Relaxed structures: KSr2AsI2

In KSr2AsI2, every I atom was replaced by Cl or Br. Each began in the structure of KSr2AsI2, and the atoms and the lattice relaxed within its symmetry.

KSr2AsI2 (P-6m2), relaxed in PBE+D2 (Quantum ESPRESSO):
{"group": "P-6m2", "cell": {"a": 4.526, "c": 12.91}, "sites": [["As", "1a", 0, 0, 0], ["I", "2i", "2/3", "1/3", 0.3211], ["K", "1d", "1/3", "2/3", 0.5], ["Sr", "2h", "1/3", "2/3", 0.133]]}

KSr2AsI2 (P-6m2), relaxed in SCAN (GPAW):
{"group": "P-6m2", "cell": {"a": 4.545, "c": 12.796}, "sites": [["As", "1a", 0, 0, 0], ["I", "2i", "2/3", "1/3", 0.3203], ["K", "1d", "1/3", "2/3", 0.5], ["Sr", "2h", "1/3", "2/3", 0.1329]]}

KSr2AsI2 (P-6m2), relaxed in PBE+D3(BJ) (SIESTA):
{"group": "P-6m2", "cell": {"a": 4.498, "c": 12.738}, "sites": [["As", "1a", 0, 0, 0], ["I", "2i", "2/3", "1/3", 0.3207], ["K", "1d", "1/3", "2/3", 0.5], ["Sr", "2h", "1/3", "2/3", 0.1342]]}

KSr2AsCl2 (P-6m2), relaxed in PBE+D2 (Quantum ESPRESSO):
{"group": "P-6m2", "cell": {"a": 4.36, "c": 11.615}, "sites": [["As", "1a", 0, 0, 0], ["Cl", "2i", "2/3", "1/3", 0.3306], ["K", "1d", "1/3", "2/3", 0.5], ["Sr", "2h", "1/3", "2/3", 0.1499]]}

KSr2AsCl2 (P-6m2), relaxed in PBE+D3(BJ) (SIESTA):
{"group": "P-6m2", "cell": {"a": 4.328, "c": 11.509}, "sites": [["As", "1a", 0, 0, 0], ["Cl", "2i", "2/3", "1/3", 0.3307], ["K", "1d", "1/3", "2/3", 0.5], ["Sr", "2h", "1/3", "2/3", 0.1514]]}

KSr2AsBr2 (P-6m2), relaxed in PBE+D2 (Quantum ESPRESSO):
{"group": "P-6m2", "cell": {"a": 4.435, "c": 12.133}, "sites": [["As", "1a", 0, 0, 0], ["Br", "2i", "2/3", "1/3", 0.3266], ["K", "1d", "1/3", "2/3", 0.5], ["Sr", "2h", "1/3", "2/3", 0.1425]]}

KSr2AsBr2 (P-6m2), relaxed in SCAN (GPAW):
{"group": "P-6m2", "cell": {"a": 4.431, "c": 11.992}, "sites": [["As", "1a", 0, 0, 0], ["Br", "2i", "2/3", "1/3", 0.3264], ["K", "1d", "1/3", "2/3", 0.5], ["Sr", "2h", "1/3", "2/3", 0.1431]]}

KSr2AsBr2 (P-6m2), relaxed in PBE+D3(BJ) (SIESTA):
{"group": "P-6m2", "cell": {"a": 4.4, "c": 11.993}, "sites": [["As", "1a", 0, 0, 0], ["Br", "2i", "2/3", "1/3", 0.3266], ["K", "1d", "1/3", "2/3", 0.5], ["Sr", "2h", "1/3", "2/3", 0.1441]]}

KSr2AsBr2 (P-6m2), held on the lattice of KSr2AsI2, relaxed in PBEsol (VASP):
{"group": "P-6m2", "cell": {"a": 4.495, "c": 12.695}, "sites": [["As", "1a", 0, 0, 0], ["Br", "2i", "2/3", "1/3", 0.3222], ["K", "1d", "1/3", "2/3", 0.5], ["Sr", "2h", "1/3", "2/3", 0.1374]]}

KSr2AsBr2 (P-6m2), held on the lattice of KSr2AsI2, relaxed in PBE+D2 (Quantum ESPRESSO):
{"group": "P-6m2", "cell": {"a": 4.526, "c": 12.912}, "sites": [["As", "1a", 0, 0, 0], ["Br", "2i", "2/3", "1/3", 0.3233], ["K", "1d", "1/3", "2/3", 0.5], ["Sr", "2h", "1/3", "2/3", 0.1374]]}

KSr2AsBr2 (P-6m2), held on the lattice of KSr2AsI2, relaxed in PBE+D3(BJ) (SIESTA):
{"group": "P-6m2", "cell": {"a": 4.498, "c": 12.739}, "sites": [["As", "1a", 0, 0, 0], ["Br", "2i", "2/3", "1/3", 0.3235], ["K", "1d", "1/3", "2/3", 0.5], ["Sr", "2h", "1/3", "2/3", 0.1384]]}
